Relaxed point defects in VO2Br (P21/m)

Each is one defect in a periodic cell, named by the atoms that it adds and removes. Nearby atoms may have rearranged, and its site needn't be the most stable one. Unless it was free, the lattice is the bulk crystal's, which may come from another functional.

One O vacancy (Br16O31V16, charge +2), loosely relaxed in r2SCAN+rVV10:
63
Lattice="8.2382 -7.1573 0.0158 -8.2382 -7.1573 -0.0158 -6.2262 0 -9.5439" pbc="T T T"
O -6.259 -11.681 -8.698
O -10.273 -8.011 -8.717
O -6.096 -8.047 -8.73
O -2.099 -8.044 -8.707
O -10.271 -4.509 -8.72
O -6.105 -4.475 -8.733
O -2.098 -4.477 -8.699
O -6.269 -0.848 -8.695
V -5.751 -9.861 -8.395
O -4.153 -9.929 -8.384
V -1.652 -9.878 -8.378
V -9.89 -9.799 -8.39
O -8.292 -9.843 -8.393
V -9.691 -6.26 -8.433
O -8.087 -6.263 -8.368
V -5.685 -6.259 -8.431
O -4.032 -6.256 -8.429
V -2.052 -6.259 -8.375
V 1.504 -6.263 -8.383
O -8.292 -2.682 -8.397
V -5.756 -2.66 -8.395
O -4.158 -2.596 -8.385
O -0.177 -6.26 -8.296
Br -10.324 -6.255 -6.217
Br 2.157 -6.267 -6.192
Br -6.207 -9.802 -6.128
Br -2.091 -9.85 -6.11
Br -6.019 -6.261 -6.146
Br -2.222 -6.265 -6.085
Br -6.206 -2.706 -6.128
Br -2.1 -2.662 -6.107
Br -4.105 -11.614 -3.461
Br -8.239 -8.044 -3.456
Br 0.011 -11.658 -3.436
Br -4.15 -8.062 -3.397
Br 0.028 -8.072 -3.439
Br 4.133 -8.077 -3.448
Br -4.175 -4.497 -3.401
Br 0.037 -4.483 -3.442
O -2.064 -11.575 -1.187
V -0.46 -11.605 -1.192
V -0.393 -8.054 -1.165
O 2.101 -8.063 -1.18
V 3.701 -8.083 -1.191
O 6.168 -8.111 -1.175
O -1.988 -4.477 -1.162
V -0.391 -4.471 -1.17
O 2.101 -4.46 -1.177
V 3.701 -4.442 -1.19
V -0.466 -0.923 -1.198
O 2.038 -11.71 -1.089
O -6.195 -7.972 -1.115
V -4.595 -8.029 -1.137
O -1.99 -8.042 -1.149
V -4.6 -4.496 -1.139
O -0.139 -13.425 -0.776
O 0.016 -9.858 -0.797
O 4.086 -9.865 -0.792
O -4.15 -9.821 -0.801
O -4.082 -6.263 -0.793
O 0.049 -6.264 -0.811
O 4.092 -6.262 -0.801
O 0.02 -2.669 -0.802

One O vacancy (Br16O31V16, charge +1, atomic moments summing to 0.9 μB), loosely relaxed in r2SCAN+rVV10:
63
Lattice="8.2382 -7.1573 0.0158 -8.2382 -7.1573 -0.0158 -6.2262 0 -9.5439" pbc="T T T"
O -6.245 -11.681 -8.707
O -6.107 -8.05 -8.723
O -2.114 -8.055 -8.707
O -10.277 -8.013 -8.734
O -10.275 -4.507 -8.738
O -6.113 -4.472 -8.724
O -2.11 -4.468 -8.705
O -6.25 -0.846 -8.708
V -9.707 -6.258 -8.455
V -5.757 -9.861 -8.397
O -4.159 -9.925 -8.384
V -1.648 -9.86 -8.391
V -9.889 -9.813 -8.404
O -8.289 -9.847 -8.4
O -8.103 -6.262 -8.394
V -5.698 -6.259 -8.401
O -4.055 -6.258 -8.374
V 1.511 -6.26 -8.37
O -8.286 -2.678 -8.402
V -5.76 -2.659 -8.397
O -4.161 -2.604 -8.384
V -2.049 -6.256 -8.319
O -0.155 -6.261 -8.3
Br -10.326 -6.252 -6.229
Br 2.179 -6.262 -6.172
Br -2.089 -9.876 -6.118
Br -6.208 -9.812 -6.126
Br -6.115 -6.262 -6.13
Br -6.209 -2.697 -6.125
Br -2.098 -2.638 -6.116
Br -2.138 -6.267 -5.978
Br -4.098 -11.618 -3.463
Br -8.248 -8.048 -3.456
Br 0.005 -11.658 -3.443
Br -4.144 -8.062 -3.41
Br 0.04 -8.073 -3.435
Br 4.133 -8.083 -3.446
Br -4.152 -4.486 -3.412
Br 0.043 -4.48 -3.438
O -2.065 -11.566 -1.186
V -0.462 -11.613 -1.189
V -0.383 -8.051 -1.162
O 2.091 -8.058 -1.175
V 3.693 -8.051 -1.172
O 6.167 -8.117 -1.165
O -1.981 -8.043 -1.159
O -1.979 -4.481 -1.165
V -0.381 -4.474 -1.165
O 2.093 -4.467 -1.179
V 3.695 -4.476 -1.176
V -0.468 -0.916 -1.187
O 2.044 -11.705 -1.107
O -6.191 -7.977 -1.128
V -4.59 -8.04 -1.148
V -4.593 -4.486 -1.148
O 4.099 -6.262 -0.856
O -0.149 -13.422 -0.806
O 0.018 -9.858 -0.799
O 4.083 -9.861 -0.796
O -4.154 -9.825 -0.807
O -4.086 -6.264 -0.812
O 0.055 -6.264 -0.804
O 0.021 -2.671 -0.803

One Br vacancy (Br15O32V16, charge +1), loosely relaxed in r2SCAN+rVV10:
63
Lattice="8.2382 -7.1573 0.0158 -8.2382 -7.1573 -0.0158 -6.2262 0 -9.5439" pbc="T T T"
O -6.176 -11.712 -8.785
O -10.225 -8.019 -8.763
O -10.221 -4.496 -8.764
O -6.086 -4.454 -8.754
O -6.184 -0.81 -8.783
O -6.08 -8.063 -8.749
O -2.085 -8.041 -8.73
O -2.086 -4.473 -8.724
V -9.674 -6.258 -8.477
V -5.665 -6.259 -8.451
O -8.254 -9.875 -8.414
V -5.721 -9.868 -8.432
O -4.122 -9.929 -8.418
V -1.613 -9.856 -8.41
V -9.853 -9.817 -8.427
O -8.073 -6.26 -8.407
O -4.04 -6.257 -8.448
V -1.86 -6.257 -8.364
O -8.252 -2.645 -8.417
V -5.723 -2.65 -8.436
O -4.124 -2.593 -8.426
O -0.149 -6.259 -8.222
V 1.66 -6.261 -8.236
O 2.139 -6.259 -6.723
Br -10.338 -6.252 -6.27
Br -6.179 -9.849 -6.162
Br -6.061 -6.252 -6.181
Br -6.169 -2.655 -6.165
Br -2.062 -9.852 -6.141
Br -2.279 -6.249 -6.102
Br -2.069 -2.653 -6.142
Br -4.124 -11.657 -3.475
Br 0.023 -11.619 -3.49
Br -8.242 -8.075 -3.507
Br 0.076 -8.046 -3.457
Br 4.114 -8.035 -3.46
Br -4.086 -4.46 -3.451
Br 0.084 -4.489 -3.459
Br -4.079 -8.078 -3.449
V -0.455 -11.65 -1.229
O 2.122 -11.702 -1.154
O -2.061 -11.596 -1.207
O -1.956 -8.051 -1.188
V -0.356 -8.064 -1.184
O 2.107 -8.074 -1.184
V 3.709 -8.065 -1.192
O 6.17 -8.081 -1.188
O -6.113 -7.973 -1.179
V -4.517 -8.035 -1.187
V -4.52 -4.483 -1.186
O -1.954 -4.467 -1.195
V -0.354 -4.456 -1.187
V 3.708 -4.454 -1.192
O 2.107 -4.443 -1.183
V -0.463 -0.872 -1.231
O -0.11 -13.421 -0.946
O 0.032 -9.87 -0.819
O -4.107 -9.831 -0.836
O 4.129 -9.849 -0.82
O -4.025 -6.26 -0.838
O 0.072 -6.262 -0.834
O 4.105 -6.259 -0.796
O 0.033 -2.651 -0.828

One Br vacancy (Br15O32V16, charge -1, atomic moments summing to 1.9 μB), loosely relaxed in r2SCAN+rVV10:
63
Lattice="8.2382 -7.1573 0.0158 -8.2382 -7.1573 -0.0158 -6.2262 0 -9.5439" pbc="T T T"
O -6.183 -11.708 -8.807
O -2.123 -8.103 -8.761
O -10.223 -8.008 -8.793
O -10.224 -4.509 -8.795
O -2.111 -4.414 -8.761
O -6.19 -0.816 -8.803
O -6.073 -8.068 -8.737
O -6.066 -4.445 -8.744
V -9.685 -6.259 -8.5
O -4.139 -9.963 -8.408
O -8.231 -9.867 -8.42
V -5.738 -9.897 -8.432
V -9.837 -9.833 -8.439
V -1.597 -9.846 -8.414
O -8.08 -6.257 -8.41
V -5.672 -6.26 -8.42
O -4.033 -6.259 -8.365
O -8.23 -2.657 -8.418
V -5.732 -2.624 -8.44
O -4.132 -2.56 -8.421
V -1.998 -6.268 -8.302
O -0.133 -6.261 -8.301
V 1.556 -6.261 -8.193
O 2.006 -6.256 -6.655
Br -10.381 -6.256 -6.284
Br -6.175 -2.59 -6.15
Br -6.192 -9.911 -6.147
Br -2.053 -9.886 -6.13
Br -6.115 -6.246 -6.132
Br -2.061 -2.61 -6.143
Br -2.095 -6.232 -5.952
Br -4.085 -11.659 -3.474
Br 0.016 -11.596 -3.497
Br -8.236 -8.094 -3.513
Br -4.049 -8.072 -3.478
Br 0.092 -8.043 -3.459
Br 4.135 -8.03 -3.46
Br -4.058 -4.45 -3.477
Br 0.111 -4.496 -3.463
V -0.465 -11.658 -1.21
O 2.128 -11.715 -1.177
O -2.069 -11.589 -1.202
V -0.32 -8.066 -1.172
O 2.089 -8.1 -1.191
V 3.696 -8.053 -1.163
O 6.16 -8.092 -1.185
O -6.103 -7.965 -1.2
V -4.506 -8.04 -1.204
O -1.921 -8.036 -1.183
V -4.512 -4.48 -1.199
O -1.913 -4.481 -1.192
V -0.312 -4.456 -1.178
V 3.707 -4.47 -1.164
O 2.1 -4.417 -1.198
V -0.474 -0.865 -1.21
O -0.13 -13.421 -1.017
O -4.092 -9.811 -0.862
O -4.003 -6.261 -0.869
O 0.043 -9.869 -0.833
O 4.135 -9.868 -0.845
O 0.114 -6.261 -0.812
O 4.057 -6.264 -0.846
O 0.047 -2.653 -0.839

One V vacancy (Br16O32V15, charge -3), loosely relaxed in r2SCAN+rVV10:
63
Lattice="8.2382 -7.1573 0.0158 -8.2382 -7.1573 -0.0158 -6.2262 0 -9.5439" pbc="T T T"
O -6.195 -11.553 -8.827
O -6.29 -8.039 -8.769
O -6.292 -4.483 -8.76
O -6.195 -0.972 -8.819
O -10.317 -8.083 -8.744
O -2.156 -8.047 -8.717
O -2.157 -4.477 -8.721
O -10.309 -4.445 -8.742
V -5.801 -9.881 -8.46
O -4.259 -6.262 -8.451
V -5.79 -2.64 -8.456
O -8.347 -9.878 -8.359
V -9.947 -9.848 -8.398
O -4.187 -9.824 -8.425
V -1.713 -9.838 -8.37
O -8.368 -6.268 -8.413
V -5.87 -6.26 -8.418
O -4.176 -2.702 -8.434
V -10.006 -6.266 -8.259
V -1.759 -6.265 -8.346
O -8.352 -2.65 -8.335
O -0.185 -6.266 -8.159
O -11.913 -6.268 -7.928
Br -4.845 -13.395 -6.583
Br -6.272 -9.838 -6.144
Br -2.195 -9.794 -6.09
Br -6.187 -6.269 -6.125
Br -2.377 -6.243 -6.088
Br -6.236 -2.691 -6.137
Br -2.17 -2.708 -6.098
Br -9.784 -6.251 -5.922
Br -0.062 -7.981 -3.45
Br -4.059 -11.64 -3.448
Br 0.009 -11.481 -3.404
Br -8.222 -8.204 -3.419
Br -4.187 -8.062 -3.436
Br 4.18 -8.067 -3.429
Br -4.189 -4.479 -3.431
Br -0.061 -4.533 -3.445
O -2.15 -8.064 -1.19
V -0.542 -8.06 -1.156
O 2.102 -8.018 -1.219
O -2.15 -4.462 -1.185
V -0.543 -4.476 -1.15
O 2.108 -4.509 -1.218
O -0.095 -13.428 -1.108
V -0.477 -11.704 -1.061
O -2.092 -11.648 -1.081
O 2.057 -11.628 -1.13
O -6.177 -8.06 -1.147
V 3.699 -8.05 -1.15
O 6.148 -8.054 -1.066
V -4.579 -8.041 -1.129
V -4.583 -4.492 -1.124
V 3.706 -4.48 -1.15
V -0.476 -0.842 -1.06
O -0.047 -9.779 -0.871
O -0.04 -2.752 -0.864
O -4.147 -9.854 -0.834
O 4.079 -9.834 -0.797
O -4.2 -6.265 -0.82
O -0.089 -6.263 -0.842
O 4.129 -6.268 -0.791

One V vacancy (Br16O32V15, charge -2, atomic moments summing to 0.8 μB), loosely relaxed in r2SCAN+rVV10:
63
Lattice="8.2382 -7.1573 0.0158 -8.2382 -7.1573 -0.0158 -6.2262 0 -9.5439" pbc="T T T"
O -6.191 -11.552 -8.852
O -6.25 -8.044 -8.763
O -6.248 -4.482 -8.753
O -6.199 -0.973 -8.83
O -2.142 -8.056 -8.687
O -10.344 -8.034 -8.693
O -10.354 -4.49 -8.693
O -2.134 -4.468 -8.686
V -5.781 -9.887 -8.479
O -8.274 -6.258 -8.453
V -5.769 -2.635 -8.464
V -9.957 -9.838 -8.369
O -4.166 -9.849 -8.427
V -5.82 -6.26 -8.42
O -4.212 -6.263 -8.412
O -4.154 -2.673 -8.424
O -8.358 -9.838 -8.347
V -1.73 -9.845 -8.347
V -9.879 -6.261 -8.337
V -1.746 -6.263 -8.311
O -8.371 -2.692 -8.335
O -12.215 -6.286 -8.153
O -0.172 -6.268 -8.128
Br -4.994 -13.347 -6.751
Br -6.244 -9.929 -6.148
Br -2.185 -9.831 -6.07
Br -6.248 -6.284 -6.137
Br -2.356 -6.248 -6.055
Br -2.164 -2.677 -6.074
Br -6.224 -2.635 -6.144
Br -9.928 -6.261 -6.019
Br -4.05 -11.65 -3.433
Br -0.013 -11.485 -3.419
Br -8.242 -8.206 -3.426
Br -4.174 -8.067 -3.421
Br -0.067 -7.98 -3.44
Br 4.184 -8.049 -3.418
Br -4.166 -4.474 -3.421
Br -0.056 -4.536 -3.431
O 2.063 -11.644 -1.151
O -2.14 -8.055 -1.16
V -0.53 -8.056 -1.153
O -6.172 -8.042 -1.158
O 2.126 -8.014 -1.197
O -2.138 -4.469 -1.154
O 2.133 -4.51 -1.193
O -0.131 -13.427 -1.121
V -0.496 -11.7 -1.085
O -2.111 -11.626 -1.083
O 6.13 -8.074 -1.062
V -4.576 -8.043 -1.131
V 3.721 -8.05 -1.125
V -4.58 -4.486 -1.132
V -0.529 -4.476 -1.144
V 3.729 -4.48 -1.126
V -0.494 -0.846 -1.072
O -0.037 -9.777 -0.877
O -0.027 -2.752 -0.864
O 4.08 -9.852 -0.774
O -4.149 -9.836 -0.793
O -4.172 -6.264 -0.785
O -0.054 -6.264 -0.829
O 4.144 -6.266 -0.759

One interstitial O atom (Br16O33V16, charge -2), loosely relaxed in r2SCAN+rVV10:
65
Lattice="8.2382 -7.1573 0.0158 -8.2382 -7.1573 -0.0158 -6.2262 0 -9.5439" pbc="T T T"
O -6.214 -11.608 -8.754
O -10.357 -8.022 -8.763
O -10.282 -4.459 -8.768
O -6.206 -8.111 -8.726
O -2.082 -8.046 -8.736
O -2.138 -4.467 -8.722
O -6.22 -0.827 -8.73
V -5.766 -6.257 -8.469
O -6.23 -4.464 -8.547
V -5.771 -2.667 -8.499
O -4.163 -2.673 -8.472
V -5.738 -13.402 -8.444
V -5.712 -9.852 -8.409
O -4.104 -9.856 -8.407
V -9.973 -9.831 -8.395
O -8.373 -9.829 -8.367
V -1.63 -9.826 -8.416
V -9.887 -6.258 -8.436
O -8.285 -6.293 -8.419
O -4.159 -6.257 -8.433
O -12.368 -6.228 -8.442
V -1.7 -6.246 -8.385
O -0.102 -6.218 -8.357
O -8.266 -2.648 -8.43
Br -6.18 -9.87 -6.155
Br -10.322 -6.213 -6.155
Br -2.043 -9.847 -6.128
Br -6.219 -6.39 -6.134
Br -2.132 -6.255 -6.098
Br 2.046 -6.177 -6.139
Br -6.202 -2.568 -6.143
Br -2.215 -2.568 -6.134
O -0.342 -3.311 -4.167
Br -4.111 -8.082 -3.462
Br 4.12 -8.012 -3.457
Br -4.046 -4.472 -3.482
Br -4.186 -11.619 -3.45
Br -0.01 -11.635 -3.424
Br 0.016 -8.145 -3.418
Br -8.224 -7.852 -3.432
Br 0.11 -4.793 -3.366
O -2.127 -11.596 -1.18
O 2.153 -11.614 -1.205
O -2.08 -8.056 -1.154
O 2.122 -8.075 -1.171
O -6.147 -7.989 -1.203
V -4.548 -8.032 -1.181
V 3.721 -8.044 -1.17
O 6.162 -8.036 -1.162
V -4.488 -4.46 -1.202
V -0.518 -11.604 -1.146
V -0.473 -8.061 -1.095
O -2.03 -4.468 -1.105
O 2.042 -4.48 -1.132
V 3.651 -4.462 -1.139
V -0.468 -0.873 -1.148
O -4.089 -6.253 -0.86
O 0.034 -6.296 -0.864
V -0.429 -4.471 -0.932
O 0.025 -2.65 -0.917
O -0.035 -13.366 -0.818
O -0.008 -9.86 -0.845
O -4.171 -9.832 -0.839
O 4.162 -9.828 -0.84
O 4.103 -6.247 -0.818

One interstitial O atom (Br16O33V16, charge -1, atomic moments summing to 1 μB), loosely relaxed in r2SCAN+rVV10:
65
Lattice="8.2382 -7.1573 0.0158 -8.2382 -7.1573 -0.0158 -6.2262 0 -9.5439" pbc="T T T"
O -10.338 -8.022 -8.769
O -10.272 -4.457 -8.776
O -6.206 -11.613 -8.715
O -6.185 -8.067 -8.713
O -2.07 -8.041 -8.733
O -6.214 -4.475 -8.69
O -2.128 -4.464 -8.722
O -6.19 -0.859 -8.734
V -5.74 -13.401 -8.421
O -4.117 -9.857 -8.41
V -9.938 -9.827 -8.404
O -8.338 -9.828 -8.369
V -5.719 -9.845 -8.399
V -1.619 -9.829 -8.419
V -9.869 -6.252 -8.442
O -8.267 -6.281 -8.401
V -5.761 -6.273 -8.402
O -4.158 -6.268 -8.382
O -12.377 -6.226 -8.435
V -1.674 -6.246 -8.384
O -0.075 -6.225 -8.358
O -8.256 -2.658 -8.415
V -5.77 -2.664 -8.445
O -4.167 -2.665 -8.428
Br -10.33 -6.206 -6.162
Br -2.219 -2.553 -6.15
Br -6.17 -9.821 -6.133
Br -2.063 -9.845 -6.135
Br -6.217 -6.257 -6.117
Br -2.116 -6.258 -6.1
Br 2.059 -6.262 -6.119
Br -6.207 -2.653 -6.148
O -0.424 -3.292 -4.186
Br -4.105 -8.078 -3.463
Br -8.229 -7.932 -3.46
Br 0.148 -4.786 -3.467
Br -4.102 -4.464 -3.502
Br -4.147 -11.628 -3.437
Br -0.04 -11.637 -3.406
Br 0.015 -8.122 -3.426
Br 4.124 -8.018 -3.447
O 2.144 -11.608 -1.191
O -2.077 -8.063 -1.163
O 2.109 -8.066 -1.168
O -6.155 -7.997 -1.206
V -4.556 -8.033 -1.182
V 3.709 -8.039 -1.163
O 6.157 -8.019 -1.156
V -4.497 -4.458 -1.21
O -2.071 -4.465 -1.235
O 2.035 -4.48 -1.167
V -0.475 -0.871 -1.154
O -2.109 -11.605 -1.148
V -0.505 -11.616 -1.123
V -0.472 -8.06 -1.117
V -0.469 -4.474 -1.057
V 3.643 -4.461 -1.14
O -4.098 -6.251 -0.857
O -0.02 -13.377 -0.812
O -0.007 -9.852 -0.81
O -4.174 -9.834 -0.834
O 4.15 -9.824 -0.832
O 0.001 -6.297 -0.801
O 4.092 -6.244 -0.805
O 0.01 -2.656 -0.841

One interstitial Br atom (Br17O32V16, charge +1), loosely relaxed in r2SCAN+rVV10:
65
Lattice="8.2382 -7.1573 0.0158 -8.2382 -7.1573 -0.0158 -6.2262 0 -9.5439" pbc="T T T"
O -6.268 -11.584 -8.772
O -2.129 -8.05 -8.765
O -6.177 -8.034 -8.815
O -6.183 -4.483 -8.788
O -2.121 -4.446 -8.764
O -10.353 -8.019 -8.701
O -10.323 -4.48 -8.713
O -6.266 -0.882 -8.712
V -5.765 -9.805 -8.454
O -8.217 -6.267 -8.465
V -5.713 -6.261 -8.495
O -4.107 -6.262 -8.5
V -5.944 -13.39 -8.437
V -1.658 -9.855 -8.385
V -9.91 -9.817 -8.412
O -8.311 -9.815 -8.419
O -4.165 -9.842 -8.448
V -9.812 -6.254 -8.396
V -1.731 -6.227 -8.432
O -0.122 -6.24 -8.433
O -8.296 -2.68 -8.388
V -5.802 -2.699 -8.39
O -4.204 -2.658 -8.365
O -4.386 -13.392 -8.109
Br -6.188 -9.712 -6.178
Br -6.132 -6.274 -6.216
Br -2.209 -6.25 -6.164
Br 1.367 -5.938 -6.172
Br -2.135 -9.793 -6.126
Br -10.132 -6.218 -6.117
Br -6.293 -2.875 -6.14
Br -2.087 -2.728 -6.122
Br 3.034 -7.137 -4.77
Br -4.056 -11.413 -3.46
Br -0.234 -8.082 -3.489
Br -0.058 -4.394 -3.463
Br 0.008 -11.658 -3.448
Br -8.18 -8.027 -3.43
Br -4.228 -8.01 -3.391
Br -4.187 -4.57 -3.419
Br -3.525 -1.184 -3.4
O 2.223 -8.059 -1.432
O -2.076 -11.61 -1.208
V -0.475 -11.594 -1.191
V -0.547 -8.034 -1.208
O -2.065 -4.478 -1.182
V -0.467 -4.469 -1.189
O 2.079 -4.461 -1.236
V 3.677 -4.427 -1.198
O 2.03 -11.601 -1.126
V 3.788 -8.054 -1.129
O -6.254 -8.028 -1.108
V -4.65 -8.024 -1.113
O -2.142 -8.014 -1.137
O 6.211 -8.047 -1.129
V -4.609 -4.48 -1.143
V -0.419 -0.9 -1.145
O -0.05 -9.81 -0.88
O -0.011 -6.266 -0.904
O 4.122 -6.25 -0.87
O -0.009 -13.397 -0.808
O 4.132 -9.861 -0.807
O -4.179 -9.802 -0.817
O -4.191 -6.251 -0.784
O -0.023 -2.68 -0.82

One interstitial Br atom (Br17O32V16, charge -1, atomic moments summing to 1.9 μB), loosely relaxed in r2SCAN+rVV10:
65
Lattice="8.2382 -7.1573 0.0158 -8.2382 -7.1573 -0.0158 -6.2262 0 -9.5439" pbc="T T T"
O -2.058 -8.028 -8.759
O -6.258 -4.464 -8.755
O -6.223 -0.892 -8.767
O -10.377 -8.044 -8.72
O -6.203 -8.033 -8.709
O -10.323 -4.462 -8.723
O -2.152 -4.465 -8.743
O -6.184 -11.607 -8.607
V -5.586 -9.827 -8.499
O -3.977 -9.811 -8.481
O -8.287 -2.668 -8.452
V -5.797 -2.67 -8.487
O -4.192 -2.691 -8.477
V -5.75 -13.394 -8.392
V -9.982 -9.837 -8.362
V -1.653 -9.824 -8.418
V -9.932 -6.254 -8.381
O -8.331 -6.286 -8.371
V -5.78 -6.265 -8.435
O -12.383 -6.249 -8.38
O -4.177 -6.248 -8.446
V -1.682 -6.243 -8.408
O -0.085 -6.209 -8.332
O -8.39 -9.841 -8.217
Br -2.225 -6.312 -6.156
Br -6.222 -2.695 -6.194
Br -1.958 -9.813 -6.116
Br -5.53 -9.445 -6.055
Br 2.039 -6.489 -6.093
Br -10.351 -6.221 -6.101
Br -6.223 -6.08 -6.148
Br -2.358 -2.667 -6.107
Br -7.243 -10.714 -4.796
Br 4.123 -8.05 -3.457
Br -8.277 -7.796 -3.453
Br -0.689 -4.847 -3.514
Br -3.929 -11.614 -3.423
Br -0.046 -8.215 -3.398
Br -4.045 -7.994 -3.388
Br -4.269 -4.483 -3.447
Br -0.048 -11.593 -3.35
O 2.072 -4.477 -1.329
O -6.186 -8.038 -1.207
O 2.102 -8.02 -1.191
V 3.701 -8.036 -1.178
O 6.144 -8.027 -1.172
V 3.666 -4.457 -1.176
V -0.489 -0.885 -1.155
O -2.071 -11.581 -1.055
V -0.47 -11.612 -1.057
O 2.065 -11.618 -1.109
O -2.098 -8.075 -1.095
V -4.587 -8.043 -1.137
V -0.495 -8.038 -1.111
V -4.571 -4.467 -1.146
O -2.236 -4.473 -1.086
V -0.626 -4.462 -1.064
O -0.054 -2.67 -0.939
O -0.03 -13.384 -0.774
O -4.165 -9.831 -0.804
O 0.019 -9.829 -0.8
O 4.104 -9.829 -0.839
O -4.169 -6.261 -0.799
O -0.065 -6.276 -0.839
O 4.111 -6.239 -0.829

One interstitial Br atom (Br17O32V16, charge +2, atomic moments summing to 0.8 μB), loosely relaxed in r2SCAN+rVV10:
65
Lattice="8.2382 -7.1573 0.0158 -8.2382 -7.1573 -0.0158 -6.2262 0 -9.5439" pbc="T T T"
O -6.275 -11.581 -8.786
O -6.176 -8.028 -8.813
O -6.179 -4.464 -8.77
O -2.118 -4.46 -8.773
O -2.123 -8.051 -8.749
O -10.351 -8.032 -8.717
O -10.322 -4.488 -8.711
O -6.278 -0.873 -8.701
V -5.933 -13.382 -8.477
V -5.773 -9.803 -8.458
O -8.219 -6.271 -8.454
V -5.724 -6.257 -8.472
O -4.12 -6.261 -8.483
V -1.65 -9.868 -8.367
V -9.898 -9.821 -8.421
O -8.3 -9.815 -8.429
O -4.175 -9.847 -8.447
V -9.814 -6.264 -8.395
V -1.709 -6.234 -8.417
O -0.099 -6.236 -8.422
O -8.288 -2.693 -8.357
V -5.806 -2.685 -8.405
O -4.211 -2.635 -8.369
O -4.376 -13.389 -8.149
Br -6.21 -9.705 -6.172
Br -6.151 -6.243 -6.188
Br -2.183 -6.249 -6.161
Br 1.409 -5.897 -6.157
Br -2.148 -9.803 -6.121
Br -10.141 -6.237 -6.119
Br -6.258 -2.78 -6.083
Br -2.074 -2.742 -6.138
Br 3.038 -7.134 -4.764
Br 0.013 -11.649 -3.459
Br -4.105 -11.501 -3.521
Br -0.219 -8.06 -3.483
Br -8.198 -8.034 -3.436
Br -4.215 -8.039 -3.411
Br -4.169 -4.578 -3.424
Br -0.07 -4.383 -3.445
Br -3.551 -1.229 -3.421
O 2.226 -8.057 -1.412
O -2.089 -11.595 -1.241
V -0.487 -11.579 -1.214
V -0.548 -8.023 -1.205
O -2.072 -4.475 -1.166
V -0.475 -4.465 -1.178
O 2.081 -4.485 -1.222
V 3.675 -4.441 -1.18
V -0.435 -0.894 -1.164
O 2.039 -11.605 -1.131
V 3.787 -8.061 -1.097
O 6.194 -8.052 -1.143
O -6.248 -8.024 -1.117
V -4.645 -8.028 -1.129
O -2.143 -8.011 -1.147
V -4.602 -4.486 -1.139
O -0.05 -9.802 -0.884
O -0.014 -6.253 -0.883
O 4.136 -6.257 -0.882
O -0.017 -13.394 -0.829
O 4.134 -9.864 -0.795
O -4.187 -9.821 -0.831
O -4.191 -6.259 -0.785
O -0.02 -2.669 -0.812

One interstitial V atom (Br16O32V17, charge +5), loosely relaxed in r2SCAN+rVV10:
65
Lattice="8.2382 -7.1573 0.0158 -8.2382 -7.1573 -0.0158 -6.2262 0 -9.5439" pbc="T T T"
O -8.385 -9.877 -8.764
O -6.07 -11.636 -8.667
O -1.975 -8.049 -8.709
O -10.217 -4.442 -8.669
O -6.136 -0.897 -8.685
O -10.217 -8.159 -8.613
O -6.549 -8.109 -8.595
O -6.211 -4.484 -8.647
V -5.698 -9.916 -8.492
O -2.267 -4.513 -8.483
O -8.113 -2.654 -8.454
V -5.638 -13.46 -8.381
V -1.533 -9.786 -8.446
O -4.287 -6.448 -8.359
O -12.241 -6.347 -8.406
O 0.026 -6.175 -8.356
V -2.63 -2.834 -8.419
V -6.215 -2.705 -8.369
O -4.125 -9.76 -8.287
V -5.864 -6.286 -8.336
V -1.565 -6.284 -8.333
V -10.165 -6.164 -8.296
O -8.495 -6.587 -8.192
O -4.261 -2.694 -8.236
V -8.367 -8.521 -7.905
Br -1.877 -9.804 -6.165
Br -6.648 -9.672 -6.24
Br -2.02 -6.403 -6.081
Br 2.161 -6.275 -6.121
Br -6.268 -6.155 -6.07
Br -6.349 -2.661 -6.09
Br -1.751 -2.383 -6.142
Br -10.543 -5.977 -6.036
Br -4.289 -11.599 -3.467
Br -4.186 -8.067 -3.456
Br -0.024 -8.068 -3.452
Br -4.068 -4.464 -3.464
Br -0.039 -4.509 -3.45
Br 0.073 -11.639 -3.428
Br -8.13 -8.012 -3.442
Br 4.14 -8.045 -3.403
O -1.983 -11.625 -1.212
V -0.39 -11.636 -1.196
O 2.154 -11.612 -1.154
O -2.125 -8.105 -1.217
V -4.521 -8.023 -1.219
V -0.513 -8.046 -1.25
V 3.697 -8.026 -1.157
O 6.293 -8.026 -1.161
V -4.487 -4.467 -1.224
V -0.415 -4.506 -1.208
V 3.569 -4.546 -1.24
V -0.349 -0.867 -1.191
O -6.122 -8.001 -1.131
O 2.102 -8.023 -1.125
O 1.969 -4.609 -1.15
O -2.017 -4.463 -1.142
O 0.069 -13.401 -0.773
O 0.065 -9.801 -0.797
O 4.153 -9.833 -0.784
O -4.111 -6.274 -0.754
O -0.091 -6.324 -0.759
O 4.143 -6.217 -0.753
O 0.02 -2.704 -0.78
O -4.337 -9.904 -0.746
